Relaxed surfaces of Te25Cs2Mg24 (I-4m2)

Miller indices refer to the conventional cell with roughly a = 4.6 Å, c = 164.3 Å. A slab's termination, or an adsorbate's site, needn't be the most stable one. Unless it was free, the lattice is the bulk crystal's, which may come from another functional.

A (001) slab (2 Cs, 24 Mg and 25 Te atoms), relaxed in r2SCAN+rVV10:
51
Lattice="4.5944 0 0 0 4.5944 0 0 0 96.0306" pbc="T T F"
Cs 0 0 8.259
Te 2.297 2.297 9.892
Mg 2.297 0 11.549
Te 0 0 13.125
Mg 0 2.297 14.709
Te 2.297 2.297 16.296
Mg 2.297 0 17.882
Te 0 0 19.467
Mg 0 2.297 21.053
Te 2.297 2.297 22.639
Mg 2.297 0 24.224
Te 0 0 25.81
Mg 0 2.297 27.396
Te 2.297 2.297 28.982
Mg 2.297 0 30.568
Te 0 0 32.154
Mg 0 2.297 33.74
Te 2.297 2.297 35.326
Mg 2.297 0 36.912
Te 0 0 38.498
Mg 0 2.297 40.084
Te 2.297 2.297 41.671
Mg 2.297 0 43.257
Te 0 0 44.843
Mg 0 2.297 46.429
Te 2.297 2.297 48.015
Mg 2.297 0 49.601
Te 0 0 51.188
Mg 0 2.297 52.774
Te 2.297 2.297 54.36
Mg 2.297 0 55.946
Te 0 0 57.532
Mg 0 2.297 59.119
Te 2.297 2.297 60.705
Mg 2.297 0 62.291
Te 0 0 63.877
Mg 0 2.297 65.463
Te 2.297 2.297 67.049
Mg 2.297 0 68.635
Te 0 0 70.22
Mg 0 2.297 71.806
Te 2.297 2.297 73.392
Mg 2.297 0 74.978
Te 0 0 76.563
Mg 0 2.297 78.149
Te 2.297 2.297 79.735
Mg 2.297 0 81.322
Te 0 0 82.906
Mg 0 2.297 84.481
Te 2.297 2.297 86.139
Cs 0 0 87.772

A (101) slab (6 Cs, 72 Mg and 75 Te atoms), relaxed in r2SCAN+rVV10 with the first 59 atoms held:
153
Lattice="4.5944 0 0 -2.2972 82.1706 0 0 0 30.066" pbc="T T F"
Te 2.297 28.407 12.469
Mg 0 29.996 12.514
Te 2.297 34.76 12.647
Mg 0 36.335 12.691
Cs 2.297 39.617 12.783
Te 2.297 43.73 12.898
Mg 0 45.386 12.944
Te 2.297 50.136 13.077
Mg 0 51.725 13.121
Te 2.297 56.492 13.255
Mg 0 58.081 13.299
Te 2.297 62.847 13.432
Mg 0 64.436 13.477
Te 2.297 69.203 13.61
Mg 0 70.792 13.654
Te 2.297 75.558 13.788
Mg 0 77.147 13.832
Mg 2.297 1.332 14.01
Te 2.297 81.914 13.966
Te 0 6.099 14.143
Mg 2.297 7.687 14.188
Te 0 12.454 14.321
Mg 2.297 14.043 14.365
Te 0 18.809 14.499
Mg 2.297 20.398 14.543
Te 0 25.165 14.677
Mg 2.297 26.754 14.721
Te 0 31.521 14.854
Mg 2.297 33.11 14.899
Te 0 37.927 15.033
Cs 0 42.04 15.148
Te 0 46.897 15.284
Mg 2.297 48.483 15.329
Te 0 53.25 15.462
Mg 2.297 54.839 15.506
Te 0 59.605 15.64
Mg 2.297 61.194 15.684
Te 0 65.961 15.817
Mg 2.297 67.55 15.862
Te 0 72.316 15.995
Mg 2.297 73.905 16.04
Te 0 78.672 16.173
Mg 2.297 80.261 16.217
Te 2.297 2.857 16.351
Mg 0 4.445 16.395
Te 2.297 9.212 16.528
Mg 0 10.801 16.573
Te 2.297 15.567 16.706
Mg 0 17.156 16.751
Te 2.297 21.923 16.884
Mg 0 23.512 16.928
Te 2.297 28.279 17.062
Mg 0 29.868 17.106
Te 2.297 34.632 17.239
Mg 0 36.206 17.283
Cs 2.297 39.489 17.375
Te 2.297 43.602 17.49
Mg 0 45.258 17.537
Te 2.297 50.008 17.669
Te 2.297 44.336 7.765
Te 2.297 50.16 8.311
Mg 0 45.603 8.412
Te 2.297 56.502 8.51
Te 2.297 62.855 8.687
Cs 2.297 35.853 8.841
Te 2.297 69.21 8.864
Mg 0 51.401 9.037
Te 2.297 75.565 9.042
Mg 0 57.762 9.222
Te 2.297 81.92 9.219
Te 0 6.105 9.397
Mg 0 64.12 9.398
Te 0 12.458 9.574
Mg 0 70.476 9.575
Te 0 18.809 9.75
Mg 0 76.832 9.752
Mg 2.297 1.017 9.93
Te 0 25.124 9.91
Cs 0 42.122 9.891
Mg 2.297 7.372 10.108
Te 0 31.473 10.121
Mg 2.297 13.725 10.285
Mg 2.297 20.073 10.462
Te 0 38.007 10.484
Mg 2.297 26.382 10.616
Te 0 47.12 10.749
Mg 2.297 48.665 10.655
Mg 2.297 55.009 10.842
Te 0 53.42 10.912
Mg 2.297 61.371 11.023
Mg 2.297 32.508 11.147
Te 0 59.777 11.09
Mg 2.297 67.729 11.201
Te 0 66.132 11.267
Te 0 72.487 11.444
Mg 2.297 74.085 11.379
Te 0 78.842 11.622
Mg 2.297 80.44 11.557
Mg 0 4.625 11.735
Te 2.297 3.027 11.799
Mg 0 10.98 11.913
Te 2.297 9.382 11.977
Mg 0 17.334 12.093
Te 2.297 15.736 12.153
Te 2.297 22.087 12.328
Mg 0 23.68 12.281
Mg 0 51.629 17.777
Te 2.297 56.407 17.812
Mg 0 58.001 17.961
Te 2.297 62.764 17.987
Mg 0 64.356 18.14
Te 2.297 69.119 18.164
Mg 0 70.711 18.318
Te 2.297 75.474 18.342
Mg 0 77.066 18.496
Te 2.297 81.83 18.519
Mg 2.297 1.251 18.674
Te 0 6.014 18.697
Mg 2.297 7.607 18.852
Te 0 12.37 18.874
Mg 2.297 13.964 19.03
Te 0 18.728 19.05
Mg 2.297 20.323 19.212
Te 0 25.086 19.22
Mg 2.297 26.686 19.397
Te 0 31.428 19.386
Mg 2.297 47.846 19.355
Mg 2.297 33.05 19.568
Te 0 37.906 19.572
Mg 2.297 54.288 19.551
Mg 2.297 60.652 19.739
Mg 2.297 67.007 19.917
Te 0 46.53 20.05
Mg 2.297 73.362 20.096
Te 0 52.98 20.194
Cs 0 42.419 20.288
Mg 2.297 79.718 20.273
Te 0 59.348 20.379
Mg 0 3.903 20.452
Mg 0 10.26 20.629
Te 0 65.703 20.557
Te 0 72.058 20.735
Mg 0 16.619 20.807
Te 0 78.414 20.912
Mg 0 22.986 20.984
Te 2.297 2.598 21.09
Mg 0 29.351 21.164
Mg 0 35.742 21.154
Te 2.297 8.954 21.267
Te 2.297 15.312 21.444
Te 2.297 21.674 21.622
Te 2.297 28.026 21.803
Te 2.297 34.422 21.928

A (103) slab (6 Cs, 72 Mg and 75 Te atoms), relaxed in r2SCAN+rVV10 with the first 58 atoms held:
153
Lattice="4.5944 0 0 -2.2972 82.4271 0 0 0 29.9207" pbc="T T F"
Te 2.297 34.268 12.442
Mg 2.297 7.151 12.473
Mg 0 35.838 12.574
Cs 2.297 39.11 12.849
Te 0 65.628 12.768
Te 0 11.903 12.871
Mg 2.297 67.212 12.901
Mg 2.297 13.487 13.004
Te 2.297 43.21 13.193
Mg 0 44.861 13.331
Te 0 71.963 13.3
Te 0 18.239 13.403
Mg 2.297 73.547 13.433
Mg 2.297 19.823 13.536
Te 2.297 49.596 13.728
Te 0 78.299 13.831
Te 0 24.575 13.934
Mg 0 51.18 13.861
Mg 2.297 79.883 13.964
Mg 2.297 26.159 14.067
Te 2.297 55.932 14.26
Te 2.297 2.207 14.363
Mg 0 57.516 14.393
Mg 0 3.791 14.496
Te 0 30.911 14.466
Mg 2.297 32.495 14.599
Te 2.297 62.268 14.792
Te 2.297 8.543 14.895
Mg 0 63.852 14.925
Mg 0 10.127 15.027
Te 0 37.297 15.002
Cs 0 41.397 15.346
Te 2.297 68.603 15.323
Te 2.297 14.879 15.426
Mg 0 70.187 15.456
Mg 0 16.463 15.559
Te 0 46.238 15.752
Mg 2.297 47.82 15.885
Te 2.297 74.939 15.855
Te 2.297 21.215 15.958
Mg 0 76.523 15.988
Mg 0 22.799 16.091
Te 0 52.572 16.283
Mg 2.297 54.156 16.416
Te 2.297 81.275 16.386
Mg 2.297 0.432 16.519
Te 2.297 27.551 16.489
Mg 0 29.135 16.622
Te 0 58.908 16.815
Te 0 5.183 16.918
Mg 2.297 60.492 16.948
Te 2.297 33.884 17.021
Mg 2.297 6.767 17.051
Mg 0 35.453 17.152
Te 0 65.244 17.347
Te 0 11.519 17.45
Cs 2.297 38.726 17.427
Mg 2.297 66.828 17.479
Te 2.297 44.1 8.107
Te 0 65.891 8.095
Te 0 12.068 8.249
Te 0 72.251 8.57
Te 0 18.509 8.675
Cs 2.297 35.558 8.706
Mg 0 45.329 8.821
Mg 2.297 67.042 8.878
Mg 2.297 13.228 9.025
Te 2.297 49.902 8.978
Te 0 78.593 9.102
Te 0 24.809 9.179
Mg 2.297 73.457 9.347
Mg 2.297 19.71 9.454
Te 2.297 56.274 9.542
Te 2.297 2.506 9.618
Te 0 31.128 9.74
Mg 0 51.108 9.77
Mg 2.297 79.819 9.878
Mg 2.297 26.015 9.955
Cs 0 41.755 10.076
Te 2.297 62.57 10.072
Mg 0 64.092 10.244
Te 2.297 8.745 10.308
Mg 0 57.523 10.314
Mg 0 3.759 10.376
Mg 0 10.271 10.405
Te 0 37.631 10.464
Mg 2.297 32.088 10.835
Te 2.297 69.037 10.812
Mg 0 70.601 10.795
Te 2.297 15.292 10.898
Mg 0 16.858 10.904
Te 0 46.717 11.237
Mg 2.297 48.267 11.221
Te 2.297 75.371 11.33
Mg 0 76.961 11.332
Te 2.297 21.636 11.425
Mg 0 23.216 11.456
Mg 2.297 54.614 11.736
Mg 2.297 0.893 11.848
Te 0 53.012 11.762
Te 2.297 27.941 11.922
Te 2.297 81.715 11.869
Mg 0 29.499 12.034
Mg 2.297 60.988 12.221
Te 0 5.566 12.437
Te 0 59.361 12.352
Mg 2.297 13.18 17.637
Te 0 71.605 17.866
Te 0 17.895 17.96
Te 2.297 42.711 18.046
Mg 0 44.416 17.965
Mg 2.297 73.199 18.075
Mg 2.297 19.493 18.19
Te 2.297 49.205 18.318
Te 0 77.955 18.384
Te 0 24.244 18.47
Mg 0 50.803 18.488
Mg 2.297 79.528 18.598
Mg 2.297 25.83 18.732
Te 2.297 55.561 18.825
Te 2.297 1.837 18.926
Te 0 30.567 18.989
Mg 0 57.109 18.983
Mg 0 63.157 18.979
Mg 0 3.385 19.089
Mg 0 9.439 19.089
Mg 2.297 32.172 19.257
Mg 0 69.363 19.437
Te 0 37.03 19.546
Te 2.297 61.803 19.542
Te 2.297 8.077 19.645
Mg 0 15.696 19.581
Mg 2.297 46.955 19.894
Te 2.297 67.998 19.997
Mg 0 75.737 20.001
Mg 0 22.047 20.109
Te 2.297 14.328 20.15
Mg 2.297 53.324 20.426
Te 0 45.624 20.513
Mg 0 82.036 20.541
Mg 0 28.39 20.643
Cs 0 41.237 20.619
Te 2.297 74.404 20.573
Te 2.297 20.701 20.678
Mg 0 34.77 20.991
Te 0 52.008 21
Mg 2.297 59.449 21.004
Mg 2.297 5.728 21.113
Te 2.297 80.72 21.112
Te 2.297 27.035 21.212
Te 0 58.187 21.574
Te 0 4.462 21.678
Te 2.297 33.414 21.692

A (105) slab (6 Cs, 72 Mg and 75 Te atoms), relaxed in r2SCAN+rVV10 with the first 57 atoms held:
153
Lattice="4.5944 0 0 -2.2972 82.9377 0 0 0 29.873" pbc="T T F"
Mg 0 1.859 12.435
Mg 2.297 17.919 12.361
Te 0 51.103 12.363
Mg 0 68.737 12.509
Mg 2.297 52.677 12.583
Cs 2.297 37.215 12.74
Te 0 22.642 13.022
Te 2.297 6.582 13.096
Mg 2.297 24.216 13.242
Te 0 57.4 13.243
Te 2.297 73.46 13.169
Mg 0 8.156 13.316
Te 2.297 41.29 13.31
Mg 0 75.034 13.39
Mg 0 42.93 13.539
Mg 2.297 58.974 13.463
Te 0 28.939 13.902
Te 2.297 12.878 13.976
Te 2.297 79.756 14.05
Mg 2.297 30.513 14.123
Te 0 63.697 14.124
Mg 0 14.453 14.196
Te 2.297 47.636 14.197
Mg 2.297 65.271 14.344
Mg 0 81.33 14.27
Mg 0 49.211 14.418
Te 0 35.285 14.79
Te 0 3.115 14.93
Te 2.297 19.175 14.857
Te 0 69.993 15.004
Mg 0 20.749 15.077
Te 2.297 53.933 15.078
Mg 2.297 4.689 15.151
Mg 2.297 71.567 15.224
Mg 0 55.507 15.298
Cs 0 39.36 15.36
Te 2.297 25.472 15.737
Te 0 9.412 15.811
Te 0 76.29 15.885
Mg 2.297 10.986 16.031
Mg 0 27.046 15.957
Te 0 44.172 16.033
Te 2.297 60.23 15.959
Mg 2.297 77.864 16.105
Mg 0 61.804 16.179
Mg 2.297 45.744 16.252
Te 2.297 31.766 16.617
Te 0 15.709 16.691
Mg 0 33.326 16.835
Te 2.297 66.527 16.839
Te 0 82.587 16.765
Mg 2.297 17.283 16.912
Te 0 50.467 16.913
Mg 0 1.223 16.985
Mg 2.297 52.041 17.133
Mg 0 68.101 17.059
Cs 2.297 36.578 17.29
Te 2.297 42.517 8.282
Te 0 23.038 8.393
Cs 2.297 33.869 8.441
Te 2.297 7.027 8.498
Te 0 57.86 8.638
Te 2.297 73.907 8.572
Mg 0 43.703 9.059
Mg 2.297 24.133 9.235
Te 0 29.46 9.219
Mg 0 8.147 9.331
Te 2.297 13.447 9.273
Te 2.297 80.33 9.348
Te 2.297 48.163 9.425
Te 0 64.272 9.421
Mg 0 75.027 9.404
Mg 2.297 58.975 9.474
Mg 0 14.633 10.099
Cs 0 40.05 10.084
Te 0 35.952 10.242
Mg 0 49.36 10.243
Mg 2.297 65.459 10.245
Mg 0 81.519 10.17
Te 2.297 19.638 10.29
Te 0 3.584 10.374
Mg 2.297 30.332 10.375
Te 0 70.464 10.448
Mg 2.297 5.099 10.531
Mg 0 21.143 10.477
Te 2.297 54.425 10.533
Mg 2.297 71.978 10.603
Mg 0 55.932 10.672
Te 2.297 26.113 11.207
Te 0 10.091 11.332
Mg 2.297 11.663 11.376
Mg 0 27.64 11.373
Te 0 76.97 11.407
Mg 2.297 78.544 11.447
Te 2.297 60.912 11.483
Mg 0 62.484 11.52
Te 0 44.911 11.574
Mg 2.297 46.46 11.602
Te 2.297 32.429 12.1
Te 0 16.349 12.25
Te 2.297 0.29 12.328
Mg 0 34.103 12.268
Te 2.297 67.169 12.402
Te 0 22.128 17.538
Te 2.297 6.053 17.627
Te 2.297 72.93 17.702
Te 0 56.868 17.775
Mg 0 7.646 17.944
Mg 2.297 23.733 17.9
Mg 0 74.522 18.017
Te 2.297 40.516 18.146
Mg 0 42.219 18.14
Mg 2.297 58.46 18.089
Te 0 28.345 18.414
Te 2.297 12.263 18.527
Te 2.297 79.139 18.601
Te 0 63.079 18.676
Mg 0 13.814 18.766
Mg 2.297 29.945 18.755
Te 2.297 46.974 18.77
Mg 0 80.687 18.836
Mg 2.297 64.626 18.909
Mg 0 19.939 19.038
Mg 0 48.53 18.973
Mg 2.297 3.844 19.101
Mg 0 54.656 19.246
Mg 2.297 70.719 19.173
Te 0 34.778 19.321
Te 2.297 18.534 19.533
Te 0 2.457 19.619
Te 0 69.335 19.693
Te 2.297 53.274 19.766
Mg 2.297 9.983 20.04
Mg 0 26.115 19.973
Mg 2.297 76.857 20.114
Mg 2.297 44.623 20.205
Mg 0 60.795 20.185
Te 0 8.613 20.546
Te 2.297 24.707 20.474
Mg 0 32.438 20.634
Cs 0 38.793 20.572
Te 0 75.489 20.62
Te 2.297 59.428 20.692
Te 0 43.285 20.761
Mg 0 0.025 20.943
Mg 2.297 16.11 20.869
Mg 0 66.901 21.016
Mg 2.297 50.829 21.072
Te 2.297 31.045 21.262
Te 0 14.81 21.386
Te 2.297 65.61 21.538
Te 0 81.67 21.464
Te 0 49.542 21.594
